Relaxed crystal structures

Nd2PdSi3 (P6/mmm), relaxed in r2SCAN:
{"group": "P6/mmm", "cell": {"a": 8.238, "c": 4.275}, "sites": [["Nd", "1a", 0, 0, 0], ["Nd", "3f", 0.5, 0, 0], ["Pd", "2d", "1/3", "2/3", 0.5], ["Si", "6m", 0.166, 0.332, 0.5]]}

Sc2PdSi3 (P63/mmc), relaxed in r2SCAN:
{"group": "P6_3/mmc", "cell": {"a": 8.001, "c": 7.327}, "sites": [["Sc", "2b", 0, 0, 0.25], ["Sc", "6h", 0.4861, 0.9722, 0.25], ["Pd", "4f", "1/3", "2/3", 0.5475], ["Si", "12k", 0.1661, 0.3322, 0.5028]]}

Sc2PdSi3 (Fmmm), relaxed in r2SCAN:
{"group": "Fmmm", "cell": {"a": 7.509, "b": 7.968, "c": 13.825}, "sites": [["Sc", "8f", 0.25, 0.25, 0.25], ["Sc", "8g", 0.2439, 0, 0], ["Pd", "8i", 0, 0, 0.3326], ["Si", "8i", 0, 0, 0.1653], ["Si", "16m", 0, 0.2497, 0.4171]]}

Lu2PdSi3 (P63/mmc), relaxed in r2SCAN:
{"group": "P6_3/mmc", "cell": {"a": 8.092, "c": 7.659}, "sites": [["Lu", "2b", 0, 0, 0.25], ["Lu", "6h", 0.4892, 0.9784, 0.25], ["Pd", "4f", "1/3", "2/3", 0.5371], ["Si", "12k", 0.1655, 0.331, 0.5017]]}

Sc2PdSi3 (Pmmn), relaxed in r2SCAN:
{"group": "Pmmn", "origin": 2, "cell": {"a": 3.879, "b": 3.728, "c": 14.089}, "sites": [["Sc", "2a", 0.25, 0.25, 0.7896], ["Sc", "2b", 0.25, 0.75, 0.5768], ["Pd", "2a", 0.25, 0.25, 0.1086], ["Si", "2b", 0.25, 0.75, -0.004], ["Si", "2a", 0.25, 0.25, 0.2753], ["Si", "2b", 0.25, 0.75, 0.3806]]}

Lu2PdSi3 (Pmma), relaxed in r2SCAN:
{"group": "Pmma", "cell": {"a": 8.024, "b": 3.913, "c": 7.008}, "sites": [["Lu", "2a", 0, 0, 0], ["Lu", "2e", 0.25, 0, 0.4913], ["Pd", "2f", 0.25, 0.5, 0.8413], ["Si", "2f", 0.25, 0.5, 0.1749], ["Si", "4j", 0.0041, 0.5, 0.6647]]}

Lu2PdC3 (P4/nmm), relaxed in r2SCAN:
{"group": "P4/nmm", "origin": 2, "cell": {"a": 3.469, "c": 14.416}, "sites": [["Lu", "2c", 0.25, 0.25, 0.9171], ["Lu", "2c", 0.25, 0.25, 0.6024], ["Pd", "2c", 0.25, 0.25, 0.2184], ["C", "2c", 0.25, 0.25, 0.0793], ["C", "2c", 0.25, 0.25, 0.3528], ["C", "2c", 0.25, 0.25, 0.4433]]}

Lu2PdSi3 (C2221), relaxed in r2SCAN:
{"group": "C222_1", "cell": {"a": 5.616, "b": 14.086, "c": 5.608}, "sites": [["Lu", "4a", 0.7445, 0, 0], ["Lu", "4b", 0, 0.2491, 0.25], ["Pd", "4b", 0, 0.8283, 0.25], ["Si", "4b", 0, 0.6631, 0.25], ["Si", "8c", 0.2482, 0.0822, -0.0072]]}

Sc2PdGe3 (P63/mmc), relaxed in r2SCAN:
{"group": "P6_3/mmc", "cell": {"a": 8.25, "c": 7.407}, "sites": [["Sc", "2b", 0, 0, 0.25], ["Sc", "6h", 0.4865, 0.973, 0.25], ["Pd", "4f", "1/3", "2/3", 0.5563], ["Ge", "12k", 0.1682, 0.3364, 0.4949]]}
